Relaxed structures: amorphous W60B40

A learned potential made each cell by melting and quenching, and DFT then relaxed it at 0 K.

A cell of the glass, with its volume free (40 B and 60 W atoms), relaxed in r2SCAN:
100
Lattice="10.6754 0 0 0 10.6754 0 0 0 10.6754" pbc="T T T"
W 7.387 5.808 0.17
W 9.525 4.27 0.29
B 3.023 5.688 0.405
B 10.419 7.934 0.487
W 5.911 1.889 0.61
B 7.253 3.627 0.697
B 1.068 4.013 0.693
W 2.884 0.109 0.837
W 5.817 9.758 0.868
W 4.943 4.491 1.031
B 7.633 0.405 1.053
B 9.326 0.497 1.129
W 0.393 1.968 1.15
B 6.964 7.745 1.223
B 3.857 8.725 1.177
W 0.851 6.116 1.328
B 3.98 2.449 1.892
B 5.858 6.454 1.892
W 8.545 9.083 1.972
B 7.901 4.484 2.107
B 4.736 0.852 2.229
B 2.361 1.95 2.243
W 8.403 2.302 2.174
W 3.497 6.831 2.358
W 2.52 4.181 2.528
W 1.24 8.72 2.511
B 10.11 7.063 2.725
B 1.979 0.382 2.919
W 10.36 0.09 3.043
W 10.03 4.638 2.981
W 7.905 6.547 3.016
W 5.798 2.893 3.131
W 6.591 0.133 3.22
W 3.823 9.651 3.216
W 5.271 5.496 3.805
B 7.484 8.636 3.908
W 0.801 2.268 4.077
B 8.545 10.084 4.091
W 3.649 1.556 4.237
W 1.158 6.493 4.201
B 2.828 7.931 4.241
W 9.722 8.274 4.55
B 1.533 0.088 4.594
W 8.577 1.609 4.655
W 7.55 4.161 4.695
B 0.58 4.446 4.784
B 3.396 6.306 4.755
B 5.134 10.338 4.875
B 9.768 3.497 5.138
B 5.112 3.569 5.185
W 2.772 4.02 5.195
W 7.1 6.943 5.445
W 4.61 8.111 5.575
W 6.125 1.639 5.664
W 9.521 5.689 5.783
W 7.14 9.648 5.841
W 1.743 9.015 5.896
W 10.037 10.574 5.992
B 10.367 2.062 6.1
B 0.267 7.386 6.232
W 1.947 1.4 6.424
W 4.844 5.408 6.528
B 7.873 0.917 6.704
B 6.299 3.614 6.686
W 2.189 6.376 6.844
B 7.339 5.038 6.909
W 4.228 10.583 6.857
W 0.485 3.928 7.008
W 8.521 3.007 7.17
W 8.963 8.133 7.252
W 4.299 2.752 7.427
B 6.367 0.464 7.527
B 2.737 4.392 7.459
B 10.648 9.769 8.047
W 3.792 7.975 8.082
W 6.463 6.738 8.232
B 2.065 3.052 8.306
W 0.154 1.458 8.384
W 8.508 10.527 8.407
W 9.001 5.591 8.471
B 2.592 1.5 8.635
W 0.422 7.597 8.643
W 6.083 9.278 8.697
W 2.14 10.02 8.708
B 9.896 3.564 8.907
W 6.705 3.926 9.075
W 4.002 5.232 9.115
W 1.198 5.028 9.335
W 4.614 0.782 9.38
B 4.826 3.146 9.635
B 6.929 0.307 9.993
W 8.34 8.18 10.013
B 1.513 1.049 10.104
W 8.624 1.876 10.105
B 4.008 9.285 10.064
B 9.824 6.453 10.422
W 10.674 10.051 10.474
W 2.852 2.849 10.571
W 5.099 7.273 10.612
W 2.186 7.927 10.605

A cell of the glass, with its volume free (40 B and 60 W atoms), relaxed in r2SCAN:
100
Lattice="10.6348 0 0 0 10.6348 0 0 0 10.6348" pbc="T T T"
W 4.042 7.822 0.029
W 0.046 2.692 0.184
W 1.258 7.113 0.216
B 7.802 4.746 0.421
B 1.228 9.436 0.515
B 5.469 9.564 0.519
W 5.689 3.844 0.552
B 0.447 4.87 0.613
W 3.252 10.607 0.621
B 2.137 2.016 0.661
W 2.804 4.426 0.682
B 8.251 8.542 0.734
W 9.391 6.586 0.759
W 9.063 0.39 1.011
B 3.878 2.24 1.038
W 5.959 1.089 1.06
B 5.922 8.064 1.295
B 2.857 6.705 1.767
W 4.92 6.043 1.96
W 0.842 0.637 2.152
W 9.119 4.367 2.213
W 10.027 8.651 2.242
B 9.816 2.189 2.325
B 4.118 1.119 2.412
W 7.392 6.853 2.418
W 7.242 9.765 2.406
W 1.169 3.353 2.493
W 0.886 6.02 2.599
W 1.989 8.761 2.569
W 4.551 9.494 2.622
W 7.571 2.39 2.895
W 4.444 3.27 2.902
B 2.933 4.998 2.895
B 6.509 4.58 3.002
B 9.417 0.691 3.195
B 9.457 6.514 3.229
W 5.688 0.974 4.105
W 2.724 0.781 4.159
B 10.165 4.903 4.196
B 5.54 5.689 4.151
W 3.179 6.826 4.202
B 3.338 9.067 4.398
W 8.345 8.283 4.494
W 5.673 7.997 4.553
W 0.116 9.987 4.574
W 0.058 2.178 4.749
W 7.97 5.365 4.68
B 3.945 4.657 4.779
W 8.149 0.379 4.926
W 1.691 4.507 4.917
B 3.656 2.824 4.98
W 0.161 7.125 4.979
B 4.564 10.045 5.017
B 1.902 8.471 5.055
W 5.855 3.577 5.233
B 2.152 2.321 5.817
W 8.32 2.892 5.949
B 6.445 1.529 6.21
W 4.796 6.067 6.317
B 8.861 6.867 6.252
B 9.744 0.889 6.431
B 7.306 7.698 6.456
W 6.326 9.813 6.514
W 4.165 1.171 6.552
W 10.062 4.87 6.571
B 1.119 8.688 6.639
W 3.55 8.889 6.612
W 1.305 0.381 6.741
B 1.257 3.55 6.886
W 9.372 9.199 6.864
W 3.484 3.876 6.98
W 2.008 6.451 7.007
W 7.231 5.449 7.438
W 7.911 0.98 7.853
B 2.097 2.215 7.942
W 6.011 2.995 7.978
B 0.333 7.898 8.025
B 10.139 0.188 8.132
W 10.295 2.465 8.069
B 8.237 3.504 8.134
B 2.945 0.334 8.25
B 3.768 7.278 8.22
W 5.879 7.811 8.188
B 0.202 6.195 8.33
W 8.836 7.226 8.511
W 2.17 8.868 8.908
W 1.585 4.521 8.956
W 4.866 10.249 9.034
W 4.595 5.263 9.115
B 2.669 6.494 9.289
W 3.833 2.224 9.438
B 7.02 4.473 9.438
B 6.171 1.372 9.466
W 9.445 4.828 9.488
B 9.447 0.84 9.577
W 1.143 0.635 9.683
W 7.334 9.752 9.65
W 10.05 9.129 9.852
W 7.989 2.515 10.219
W 6.781 6.585 10.292

A cell of the glass, with its volume free (40 B and 60 W atoms), relaxed in r2SCAN:
100
Lattice="10.6493 0 0 0 10.6493 0 0 0 10.6493" pbc="T T T"
W 9.669 2.174 0.249
W 1.168 4.404 0.219
B 8.921 8.255 0.191
B 5.39 6.213 0.277
B 0.086 9.06 0.257
W 10.516 6.697 0.442
B 7.36 1.469 0.526
B 3.348 3.621 0.606
B 6.835 4.544 0.606
W 7.69 6.55 0.85
W 8.742 10.339 0.853
W 3.269 1.354 1.113
B 7.85 3.174 1.115
B 3.635 9.811 1.225
W 0.686 0.236 1.399
B 1.189 2.425 1.388
W 3.56 5.838 1.539
W 2.013 8.273 1.502
W 5.542 2.748 1.592
B 7.479 8.652 1.627
W 5.937 10.61 1.564
W 5.186 8.037 1.794
B 5.833 5.654 1.945
B 9.298 5.898 2.297
W 9.937 8.336 2.518
W 10.303 3.629 2.595
W 8.297 1.647 2.74
W 2.751 3.659 2.735
W 1.12 5.937 2.802
B 4.949 4.578 3.036
B 3.991 1.735 3.102
W 7.308 4.368 3.122
B 3.376 7.52 3.237
B 1.164 9.864 3.272
W 3.494 10.08 3.326
W 7.419 7.053 3.444
W 1.578 1.524 3.585
W 7.561 9.653 3.583
W 5.974 1.359 4.057
B 10.344 2.207 4.324
W 9.705 5.841 4.434
W 10.006 10.611 4.423
W 3.47 5.607 4.546
W 1.319 8.061 4.507
B 9.526 8.231 4.834
W 4.976 8.299 4.768
B 6.007 6.314 5.023
B 7.865 0.653 5.091
W 8.481 2.838 5.214
B 1.29 6.042 5.151
W 3.63 2.125 5.281
W 1.221 3.914 5.259
W 5.69 3.963 5.311
B 6.444 10.152 5.431
W 2.048 10.308 5.529
B 4.547 10.533 5.574
W 7.559 7.997 5.997
B 3.468 4.266 6.311
B 9.845 4.401 6.386
W 7.753 5.369 6.351
B 8.896 0.907 6.573
W 0.53 1.553 6.657
W 10.417 6.748 6.726
W 6.385 1.489 6.812
B 7.744 10.225 6.783
W 4.911 6.331 6.943
W 9.933 9.407 6.909
B 2.507 2.825 7.099
W 2.292 6.221 7.217
W 3.063 8.67 7.273
B 6.745 3.745 7.407
W 5.675 9.423 7.404
W 3.496 0.724 7.555
B 1.388 10.17 7.687
W 8.887 2.894 7.891
W 4.639 3.271 7.916
W 0.871 4.137 7.989
B 9.432 5.084 7.966
B 6.647 7.498 8.032
B 7.81 8.971 8.041
W 8.709 7.068 8.786
B 0.155 2.372 8.93
W 0.873 8.115 8.937
W 7.836 0.443 8.963
B 0.074 5.944 8.966
B 4.266 9.632 8.951
W 6.39 5.585 9.102
W 10.612 0.235 9.251
B 9.091 9.217 9.332
W 2.297 2.239 9.416
W 3.556 4.971 9.546
W 6.823 2.99 9.618
W 5.223 0.824 9.678
W 3.854 7.538 9.721
W 2.397 10.074 9.943
W 9.053 4.599 10.125
W 6.701 8.725 10.058
B 4.44 2.87 10.186
B 2.035 6.516 10.459
B 4.697 9.462 10.639

A cell of the glass, with its volume free (40 B and 60 W atoms), relaxed in r2SCAN:
100
Lattice="10.6666 0 0 0 10.6666 0 0 0 10.6666" pbc="T T T"
W 2.649 0.777 0.004
W 9.166 4.129 0.065
W 10.003 6.841 0.29
W 6.129 8.522 0.358
W 7.135 0.744 0.518
B 3.482 5.406 0.453
W 0.708 2.591 0.695
B 4.893 10.546 0.749
W 7.24 5.943 0.789
B 4.715 6.665 0.921
B 8.784 2.267 1.237
W 4.89 2.033 1.337
B 7.131 3.222 1.333
B 0.197 4.918 1.409
W 1.89 6.782 1.408
W 5.129 4.568 1.711
B 10.591 8.523 1.738
W 3.775 8.84 1.719
W 10.003 0.291 1.887
B 9.169 5.423 1.898
W 2.386 4.099 2.144
W 8.324 8.236 2.292
B 8 10.366 2.297
W 5.916 10.052 2.747
W 5.784 7.017 2.838
W 2.73 1.18 2.895
W 9.828 3.362 2.947
W 7.482 1.69 3.056
W 10.654 6.52 3.078
W 1.621 9.185 3.136
B 4.123 3.054 3.238
B 3.183 7.282 3.233
B 2.264 5.919 3.425
B 10.153 8.969 3.417
B 5.187 1.454 3.571
B 1.243 2.722 3.592
B 8.964 5.175 3.633
W 6.983 4.402 4.006
B 4.157 0.024 4.138
B 6.71 8.608 4.229
W 0.309 0.812 4.329
W 4.133 5.078 4.507
W 8.154 6.883 4.636
W 4.338 8.442 4.627
W 8.573 9.893 4.578
W 1.2 4.697 4.812
B 6.354 2.32 4.868
B 0.007 2.832 5.043
B 5.817 6.583 5.132
B 0.286 9.312 5.068
B 10.291 6.514 5.219
W 1.745 7.449 5.298
W 4.095 2.102 5.368
W 8.575 1.919 5.455
W 6.08 10.628 5.469
B 1.743 2.388 5.583
B 5.714 3.776 5.615
W 2.46 10.5 5.629
W 9.36 4.494 5.849
B 2.823 3.776 5.897
B 10.008 10.55 6.246
W 6.877 8.184 6.451
B 0.389 5.968 6.606
B 4.498 9.308 6.575
W 9.751 8.088 6.744
B 1.243 8.949 6.766
W 6.881 5.34 6.898
W 4.267 6.941 6.963
B 4.519 0.347 7.105
W 0.053 1.938 7.202
W 6.155 2.102 7.162
W 4.387 4.142 7.414
W 1.475 4.301 7.566
W 8.162 10.576 7.631
W 2.736 1.646 7.872
W 8.452 3.269 8.059
W 1.399 7.243 8.237
W 2.917 9.596 8.235
W 0.294 10.178 8.372
W 9.734 5.715 8.46
W 5.431 8.846 8.523
B 3.102 5.563 8.599
W 7.809 7.534 8.866
B 7.24 1.458 8.99
B 10.099 8.052 9.027
B 0.04 3.308 9.149
B 7.631 5.204 9.195
W 5.096 0.784 9.329
B 0.938 1.624 9.308
W 5.422 5.856 9.492
B 7.192 9.818 9.523
W 9.322 1.491 9.791
W 3.527 3.436 9.856
W 6.384 3.355 9.857
W 3.418 7.448 9.939
W 1.358 5.031 10.135
B 3.971 9.59 10.257
B 0.406 0.364 10.516
W 9.155 9.449 10.503
W 1.333 8.999 10.643

A cell of the glass, with its volume free (40 B and 60 W atoms), relaxed in r2SCAN:
100
Lattice="10.6608 0 0 0 10.6608 0 0 0 10.6608" pbc="T T T"
B 3.793 3.902 0.104
W 8.386 5.465 0.18
W 7.493 0.161 0.478
W 2.187 1.802 0.477
W 7.283 7.976 0.528
W 5.127 2.155 0.798
W 9.814 1.421 0.89
W 0.497 5.262 0.93
W 5.749 5.302 1.034
W 3.131 5.955 1.007
B 9.567 3.737 1.286
W 1.054 7.893 1.315
B 5.028 7.441 1.366
B 9.471 6.937 1.545
W 7.505 3.089 1.712
B 3.96 3.947 1.793
W 9.573 9.326 1.762
W 5.486 9.804 1.759
B 3.636 0.396 1.871
W 1.409 0.013 2.236
W 3.333 8.491 2.414
B 2.234 4.421 2.51
B 7.454 9.136 2.573
W 0.466 2.888 2.682
B 5.081 1.031 2.809
B 5.32 2.948 2.88
W 3.144 2.281 3.029
W 7.914 0.708 3.074
B 6.71 5.08 3.059
W 8.986 5.209 3.083
B 10.341 7.126 3.086
B 10.121 0.568 3.223
W 6.204 7.32 3.183
W 1.941 6.556 3.643
W 4.447 5.038 3.732
W 0.559 9.038 4.186
W 3.713 10.443 4.24
W 8.559 8.237 4.303
W 6.861 3.309 4.475
B 10.45 4.196 4.513
B 4.642 2.979 4.623
B 2.731 8.459 4.571
W 6.309 9.939 4.623
W 9.353 2.29 4.672
W 1.142 0.988 4.847
W 1.965 3.914 4.894
B 3.275 1.901 5.168
W 10.325 6.243 5.249
B 7.281 1.198 5.282
W 7.183 5.86 5.253
W 4.574 7.437 5.301
B 3.13 5.723 5.436
B 8.801 4.352 5.527
B 2.22 9.659 5.728
W 9.039 10.495 5.786
B 6.863 8.14 5.891
W 5.192 1.491 6.251
B 3.087 0.289 6.429
W 1.768 7.542 6.398
W 4.841 4.486 6.47
B 10.169 1.617 6.679
B 7.106 0.239 6.853
W 10.628 3.83 6.879
W 7.95 2.553 7.048
W 9.104 7.861 6.96
W 2.287 2.243 7.124
W 5.17 9.416 7.202
W 0.618 10.333 7.179
W 2.323 5.097 7.367
B 5.892 2.941 7.643
W 6.166 6.756 7.582
B 0.169 6.409 7.698
B 3.815 7.292 7.721
W 8.74 5.37 7.807
B 3.89 0.608 8.006
B 0.363 2.027 8.154
B 0.496 8.314 8.215
W 2.718 9.27 8.239
W 7.474 9.181 8.608
B 9.801 9.375 8.602
W 9.115 0.805 8.712
W 6.156 1.02 8.852
W 4.079 2.697 8.893
B 7.818 7.005 9.095
W 4.306 5.402 9.173
B 10.645 5.368 9.178
W 6.706 3.884 9.325
W 1.855 6.888 9.386
W 1.609 3.808 9.515
W 9.485 3.386 9.619
B 0.421 1.669 9.793
B 6.433 6.188 9.764
W 9.862 7.509 9.909
W 4.693 7.895 9.905
B 5.895 9.725 10.115
W 0.811 10.003 10.147
B 7.677 2.076 10.193
B 9.134 9.666 10.24
W 3.806 10.613 10.212
B 2.673 8.641 10.595

A cell of the glass, with its volume free (40 B and 60 W atoms), relaxed in r2SCAN:
100
Lattice="10.67 0 0 0 10.67 0 0 0 10.67" pbc="T T T"
W 3.403 1.026 0.316
W 0.626 4.595 0.387
B 7.678 7.079 0.438
W 9.704 8.862 0.393
W 8.56 3.541 0.537
W 5.32 7.483 0.707
W 3.076 8.991 1.002
W 5.74 10.563 1.157
B 2.468 5.602 1.325
W 2.672 3.244 1.419
B 7.092 1.918 1.531
W 9.554 6.504 1.52
B 8.181 10.208 1.522
B 6.48 3.645 1.583
B 0.535 2.711 1.804
W 4.623 4.897 2.038
W 1.283 0.175 2.056
B 3.665 7.271 2.326
W 9.515 1.385 2.376
W 7.232 5.603 2.442
W 7.362 8.274 2.422
B 3.699 10.638 2.405
B 2.933 1.472 2.743
W 5.011 2.14 2.783
W 1.146 6.666 2.777
W 10.214 4.374 2.906
B 5.384 6.884 2.948
W 9.767 9.191 2.975
W 7.158 0.318 3.396
W 7.677 3.058 3.443
W 4.91 9.02 3.42
B 3.28 4.005 3.699
W 2.164 8.799 3.692
W 1.285 2.503 3.915
B 1.675 4.875 4.222
W 3.571 6.247 4.284
B 9.678 2.602 4.388
W 9.195 6.672 4.525
W 3.073 0.317 4.608
B 7.422 5.079 4.585
B 8.965 4.407 4.656
B 0.145 8.374 4.74
W 10.587 0.096 4.835
B 6.193 1.97 4.753
W 5.406 4.109 4.922
W 6.289 6.925 5.077
W 7.91 9.173 5.179
W 8.172 1.384 5.724
B 4.406 2.085 5.742
W 1.215 6.758 5.733
W 5.493 10.648 5.692
B 10.415 2.069 5.889
W 0.095 4.32 5.866
W 2.958 4.017 6.018
W 3.939 8.31 6.001
B 4.395 5.814 6.386
W 1.448 9.445 6.44
W 1.941 1.649 6.508
B 6.084 2.252 6.504
W 8.14 4.886 6.699
B 9.921 6.318 6.747
B 6.131 8.643 6.691
B 9.41 9.58 6.853
B 9.279 2.894 6.972
B 3.442 10.434 6.964
W 8.208 7.64 7.323
B 1.476 5.02 7.603
W 7.245 10.41 7.749
W 10.02 0.871 7.839
W 5.478 4.152 7.829
B 3.365 5.028 7.954
W 2.482 7.06 8.028
W 4.606 1.399 8.089
W 5.115 6.847 8.233
W 7.499 2.375 8.332
B 1.039 2.097 8.424
B 7.1 5.742 8.405
W 0.061 8.298 8.379
B 6.394 8.52 8.426
W 10.292 3.814 8.673
W 2.009 0.128 8.829
B 9.073 9.723 8.897
W 2.819 3.089 8.985
B 8.044 4.379 9.024
B 0.724 5.806 8.954
W 4.51 9.517 9.222
B 7.03 7.159 9.423
W 9.194 6.214 9.498
B 2.34 8.733 9.497
B 6.162 0.643 9.583
B 10.533 10.398 9.723
B 3.561 7.541 9.943
W 3.646 5.31 10.185
W 7.229 9.205 10.289
W 8.473 0.919 10.368
W 0.452 1.806 10.503
W 5.445 2.61 10.528
W 6.473 5.133 10.457
B 1.105 9.46 10.544
W 1.303 7.071 10.626
